Relaxed structures: Bi(0001) on BaO(001) (rock salt structure)

The metal film is strained to fit the substrate, and the learned potential PET-MAD placed it. DFT then relaxed the substrate's upper half and the film's two nearest planes, with the rest of the film rigid.

The substrate's slab alone (24 Ba and 24 O atoms), relaxed in r2SCAN+rVV10:
48
Lattice="-7.8033 0 0 -3.9016 -15.6065 0 0 0 29.7422" pbc="T T F"
Ba -9.756 -13.66 5.5
Ba -5.854 -13.66 5.5
Ba -9.756 -9.758 5.5
Ba -5.854 -9.758 5.5
Ba -5.854 -5.856 5.5
Ba -1.952 -5.856 5.5
Ba -5.854 -1.955 5.5
Ba -1.952 -1.955 5.5
O -7.83 -11.721 5.595
O -3.928 -11.721 5.595
O -7.83 -7.819 5.595
O -3.928 -7.819 5.595
O -7.83 -3.918 5.595
O -3.928 -3.918 5.595
O -3.928 -0.016 5.595
O -0.027 -0.016 5.595
O -9.754 -13.656 8.231
O -5.853 -13.656 8.231
Ba -7.803 -11.705 8.231
Ba -3.902 -11.705 8.231
O -9.754 -9.754 8.231
O -5.853 -9.754 8.231
Ba -7.803 -7.803 8.231
Ba -3.902 -7.803 8.231
O -5.852 -5.852 8.231
O -1.951 -5.852 8.231
Ba -7.803 -3.902 8.231
Ba -3.902 -3.902 8.231
O -5.853 -1.951 8.231
O -1.951 -1.951 8.231
Ba -3.902 0 8.231
Ba 0 0 8.231
O -11.682 -15.6 10.861
O -7.78 -15.6 10.861
O -7.78 -11.698 10.861
O -3.879 -11.698 10.861
O -7.78 -7.797 10.861
O -3.879 -7.797 10.861
O -7.78 -3.895 10.861
O -3.879 -3.895 10.861
Ba -9.757 -13.655 10.954
Ba -5.856 -13.655 10.954
Ba -9.757 -9.753 10.954
Ba -5.856 -9.753 10.954
Ba -5.856 -5.852 10.954
Ba -1.954 -5.852 10.954
Ba -5.856 -1.95 10.954
Ba -1.954 -1.95 10.954

The strained film alone (42 Bi atoms), relaxed in r2SCAN+rVV10:
42
Lattice="-7.8033 0 0 -3.9016 -15.6065 0 0 0 29.7422" pbc="T T F"
Bi -4.189 -13.895 13.005
Bi -8.091 -11.665 13.005
Bi -4.189 -9.436 13.005
Bi -8.091 -7.207 13.005
Bi -4.189 -4.977 13.005
Bi -8.091 -2.747 13.005
Bi -4.189 -0.518 13.005
Bi -9.399 -13.894 14.637
Bi -5.497 -11.664 14.637
Bi -9.399 -9.435 14.637
Bi -5.497 -7.205 14.637
Bi -1.596 -4.976 14.637
Bi -5.497 -2.746 14.637
Bi -1.596 -0.516 14.637
Bi -6.822 -13.901 17.147
Bi -2.92 -11.672 17.147
Bi -6.822 -9.442 17.147
Bi -2.92 -7.213 17.147
Bi -6.822 -4.983 17.147
Bi -2.92 -2.754 17.147
Bi -6.822 -0.524 17.147
Bi -4.22 -13.901 18.759
Bi -8.122 -11.672 18.759
Bi -4.22 -9.442 18.759
Bi -8.122 -7.213 18.759
Bi -4.22 -4.983 18.759
Bi -8.122 -2.754 18.759
Bi -4.22 -0.524 18.759
Bi -9.423 -13.901 21.158
Bi -5.521 -11.672 21.158
Bi -9.423 -9.442 21.158
Bi -5.521 -7.213 21.158
Bi -1.619 -4.983 21.158
Bi -5.521 -2.754 21.158
Bi -1.619 -0.524 21.158
Bi -6.822 -13.901 22.771
Bi -2.92 -11.672 22.771
Bi -6.822 -9.442 22.771
Bi -2.92 -7.213 22.771
Bi -6.822 -4.983 22.771
Bi -2.92 -2.754 22.771
Bi -6.822 -0.524 22.771
